Relaxed surfaces of Se20YLiMg18 (P3m1)

Miller indices refer to the conventional cell with roughly a = 3.9 Å, c = 63.7 Å. A slab's termination, or an adsorbate's site, needn't be the most stable one. Unless it was free, the lattice is the bulk crystal's, which may come from another functional.

A (0001) slab (1 Li, 18 Mg, 20 Se and 1 Y atoms), relaxed in r2SCAN+rVV10 with the first 34 atoms held:
40
Lattice="3.8815 0 0 -1.9408 3.3615 0 0 0 76.2193" pbc="T T F"
Se 0 2.241 11.769
Mg 0 0 13.285
Se 1.941 1.12 14.909
Mg 0 2.241 16.426
Se 0 0 18.049
Mg 1.941 1.12 19.567
Se 0 2.241 21.189
Mg 0 0 22.707
Se 1.941 1.12 24.33
Mg 0 2.241 25.847
Se 0 0 27.47
Mg 1.941 1.12 28.987
Se 0 2.241 30.61
Mg 0 0 32.127
Se 1.941 1.12 33.75
Mg 0 2.241 35.267
Se 0 0 36.891
Mg 1.941 1.12 38.407
Se 0 2.241 40.031
Mg 0 0 41.548
Se 1.941 1.12 43.171
Mg 0 2.241 44.688
Se 0 0 46.312
Mg 1.941 1.12 47.829
Se 0 2.241 49.452
Mg 0 0 50.969
Se 1.941 1.12 52.593
Mg 0 2.241 54.11
Se 0 0 55.733
Mg 1.941 1.12 57.251
Se 0 2.241 58.874
Mg 0 0 60.391
Se 1.941 1.12 62.015
Mg 0 2.241 63.535
Li 0 2.241 7.719
Se 0 0 8.611
Mg 1.941 1.12 10.17
Se 0 0 65.097
Y 1.941 1.12 67.043
Se 0 2.241 68.55
